Relaxed structures: P63/mmc Re(0001) on Fd-3m Gd2Ti2O7(110)

11 cells of Re(0001) on 1 of Gd2Ti2O7(110), with [5-4-10] along [1-10]; the film is strained by +3.6% and −2.8% in the plane and −0.2% along its normal. The learned potential PET-MAD placed the film on the substrate, for up to three pairs of terminations. DFT then relaxed up to 6 Å on each side of the interface, with the rest of the substrate held and the rest of the film rigid, and the same atoms of each slab alone.

The interface (Gd24O84Re66Ti24), relaxed in r2SCAN+rVV10:
198
Lattice="7.1646 0 0 0 10.1322 0 0 0 48" pbc="T T F"
O 2.019 7.668 6.714
O 5.14 7.67 6.712
Gd 7.162 9.117 7.038
Ti 3.579 8.652 7.063
O 2.165 0.037 7.245
O 5.001 0.038 7.245
O 0.003 0.844 8.377
O -0.001 4.925 8.59
Ti 1.88 1.105 8.744
Ti 5.284 1.106 8.742
O 3.583 1.971 8.652
O 3.581 5.237 8.659
Gd 1.806 6.44 8.687
Gd 5.359 6.439 8.687
O 7.163 7.857 8.72
O 3.582 8.11 8.777
O 1.452 2.629 9.967
O 5.713 2.629 9.964
Ti 0 3.934 10.143
Gd 3.585 3.728 10.162
O 2.018 10.125 10.177
O 5.145 10.126 10.176
Ti 3.584 8.808 10.633
Gd 0.002 8.747 10.665
O 1.447 5.11 10.78
O 5.716 5.109 10.777
O 2.129 7.631 10.822
O 5.037 7.632 10.823
Gd 1.729 1.419 12.236
Gd 5.431 1.415 12.24
O 3.581 2.607 12.164
O 7.163 3.006 12.226
O 3.583 9.737 12.227
O 7.163 0.065 12.284
O 3.585 5.589 12.29
Ti 1.809 6.254 12.252
Ti 5.376 6.258 12.253
O 0 7.163 12.266
O 1.461 5.066 13.686
O 5.704 5.066 13.686
O 2.122 7.599 13.686
O 5.043 7.599 13.686
Ti 0 3.8 14.017
Gd 3.582 3.8 14.017
Gd 0 8.866 14.017
Ti 3.582 8.866 14.017
O 2.122 0 14.347
O 5.043 0 14.347
O 1.461 2.533 14.347
O 5.704 2.533 14.347
O 0 0.468 15.808
Ti 1.791 1.266 15.808
Ti 5.373 1.266 15.808
O 3.582 2.066 15.808
O 0 4.598 15.808
O 3.582 5.066 15.808
Gd 1.791 6.333 15.808
Gd 5.373 6.333 15.808
O 0 7.599 15.808
O 3.582 8.067 15.808
O 2.122 0 17.268
O 5.043 0 17.268
O 1.461 2.533 17.268
O 5.704 2.533 17.268
Ti 0 3.8 17.599
Gd 3.582 3.8 17.599
Gd 0 8.866 17.599
Ti 3.582 8.866 17.599
O 1.461 5.066 17.929
O 5.704 5.066 17.929
O 2.122 7.599 17.929
O 5.043 7.599 17.929
O 0 0 19.39
Gd 1.791 1.266 19.39
Gd 5.373 1.266 19.39
O 3.582 2.533 19.39
O 0 3.001 19.39
O 3.582 5.534 19.39
Ti 1.791 6.333 19.39
Ti 5.373 6.333 19.39
O 0 7.132 19.39
O 3.582 9.665 19.39
O 1.461 5.066 20.85
O 5.704 5.066 20.85
O 2.122 7.599 20.85
O 5.043 7.599 20.85
Ti 0 3.8 21.181
Gd 3.582 3.8 21.181
Gd 0 8.866 21.181
Ti 3.582 8.866 21.181
O 2.122 0 21.512
O 5.043 0 21.512
O 1.461 2.533 21.512
O 5.704 2.533 21.512
O 7.163 0.467 22.949
Ti 1.774 1.209 22.942
Ti 5.388 1.211 22.94
O 3.594 2.034 22.933
Gd 5.351 6.398 22.94
O 3.574 8.088 22.949
O 7.119 4.632 23.034
O 3.588 5.064 22.982
Gd 1.835 6.419 22.965
O 0.004 7.634 22.991
O 1.398 2.609 24.229
O 5.012 0.026 24.385
O 2.135 0.071 24.448
O 5.705 2.52 24.501
Gd 3.511 3.559 24.601
Ti 0.026 3.688 24.757
Gd 0.017 8.908 24.874
Ti 3.557 8.997 24.926
O 1.594 5.07 25.12
O 2.088 7.695 25.085
O 5.084 7.662 25.06
O 5.578 5.014 25.236
Ti 1.717 6.335 26.418
Ti 5.451 6.392 26.391
O 0.006 7.153 26.511
O 7.121 0.091 26.568
Gd 5.321 1.259 26.554
O 3.373 2.635 26.569
O 0.295 3.025 26.574
O 3.623 9.789 26.586
O 3.593 6.234 26.843
Gd 1.821 1.058 26.974
Gd 3.691 4.296 28.039
O 1.415 5.28 27.996
O 5.738 5.347 28.129
Ti 7.034 3.973 28.199
O 5.478 2.712 28.255
O 1.195 1.583 29.124
Re 5.218 2.286 30.241
Re 1.381 5.8 30.205
Re 0.032 0.373 30.425
Re 5.885 5.125 30.44
Re 2.023 8.652 30.415
Re 4.63 9.579 30.448
Re 2.76 1.298 30.467
Re 0.736 3.135 30.482
Re 3.966 6.896 30.499
Re 6.64 7.815 30.497
Re 3.3 4.1 30.708
Re 5.656 0.697 32.524
Re 6.265 3.429 32.478
Re 7.009 6.218 32.512
Re 2.41 7.132 32.497
Re 3.051 9.868 32.534
Re 1.086 1.591 32.599
Re 3.706 2.487 32.642
Re 5.022 8.065 32.594
Re 0.468 8.979 32.567
Re 1.693 4.405 32.653
Re 4.401 5.335 32.667
Re 0.078 0.368 34.846
Re 0.731 3.14 34.83
Re 3.361 4.069 34.832
Re 6.601 7.737 34.844
Re 2.682 1.285 34.855
Re 5.301 2.224 34.874
Re 5.975 4.971 34.852
Re 1.402 5.929 34.895
Re 3.999 6.85 34.87
Re 2.036 8.669 34.852
Re 4.646 9.612 34.851
Re 5.664 0.685 37.023
Re 1.105 1.606 37.023
Re 3.71 2.527 37.023
Re 6.315 3.449 37.023
Re 1.756 4.37 37.023
Re 4.362 5.291 37.023
Re 6.967 6.212 37.023
Re 2.408 7.133 37.023
Re 5.013 8.054 37.023
Re 0.454 8.975 37.023
Re 3.059 9.896 37.023
Re 0.044 0.382 39.279
Re 2.65 1.303 39.279
Re 5.255 2.224 39.279
Re 0.696 3.145 39.279
Re 3.301 4.066 39.279
Re 5.906 4.987 39.279
Re 1.347 5.908 39.279
Re 3.952 6.83 39.279
Re 6.557 7.751 39.279
Re 1.998 8.672 39.279
Re 4.603 9.593 39.279
Re 5.654 0.681 41.392
Re 1.094 1.602 41.392
Re 3.7 2.523 41.392
Re 6.305 3.444 41.392
Re 1.746 4.365 41.392
Re 4.351 5.286 41.392
Re 6.956 6.207 41.392
Re 2.397 7.129 41.392
Re 5.002 8.05 41.392
Re 0.443 8.971 41.392
Re 3.048 9.892 41.392

The strained slab of P63/mmc Re(0001) alone (Re66), relaxed in r2SCAN+rVV10:
66
Lattice="7.1646 0 0 0 10.1322 0 0 0 24" pbc="T T F"
Re 0.082 0.34 6.541
Re 2.688 1.262 6.541
Re 5.293 2.183 6.541
Re 0.734 3.104 6.541
Re 3.339 4.025 6.541
Re 5.944 4.946 6.541
Re 1.385 5.867 6.541
Re 3.99 6.788 6.541
Re 6.596 7.709 6.541
Re 2.036 8.63 6.541
Re 4.642 9.552 6.541
Re 5.699 0.634 8.635
Re 1.139 1.555 8.635
Re 3.745 2.476 8.635
Re 6.35 3.397 8.635
Re 1.791 4.318 8.635
Re 4.396 5.239 8.635
Re 7.001 6.16 8.635
Re 2.442 7.081 8.635
Re 5.047 8.002 8.635
Re 0.488 8.924 8.635
Re 3.093 9.845 8.635
Re 0.085 0.34 10.936
Re 2.691 1.261 10.935
Re 5.296 2.183 10.936
Re 0.737 3.104 10.936
Re 3.342 4.025 10.935
Re 5.947 4.946 10.935
Re 1.388 5.867 10.935
Re 3.993 6.788 10.935
Re 6.598 7.709 10.935
Re 2.039 8.63 10.935
Re 4.644 9.551 10.935
Re 5.675 0.636 13.101
Re 1.116 1.557 13.101
Re 3.721 2.478 13.101
Re 6.326 3.4 13.101
Re 1.767 4.321 13.101
Re 4.372 5.242 13.101
Re 6.978 6.163 13.101
Re 2.418 7.084 13.101
Re 5.024 8.005 13.101
Re 0.464 8.926 13.101
Re 3.07 9.847 13.101
Re 0.055 0.333 15.357
Re 2.66 1.254 15.357
Re 5.266 2.175 15.357
Re 0.706 3.096 15.357
Re 3.312 4.017 15.357
Re 5.917 4.938 15.357
Re 1.358 5.859 15.357
Re 3.963 6.78 15.357
Re 6.568 7.702 15.357
Re 2.009 8.623 15.357
Re 4.614 9.544 15.357
Re 5.665 0.632 17.47
Re 1.105 1.553 17.47
Re 3.711 2.474 17.47
Re 6.316 3.395 17.47
Re 1.757 4.316 17.47
Re 4.362 5.237 17.47
Re 6.967 6.159 17.47
Re 2.408 7.08 17.47
Re 5.013 8.001 17.47
Re 0.454 8.922 17.47
Re 3.059 9.843 17.47
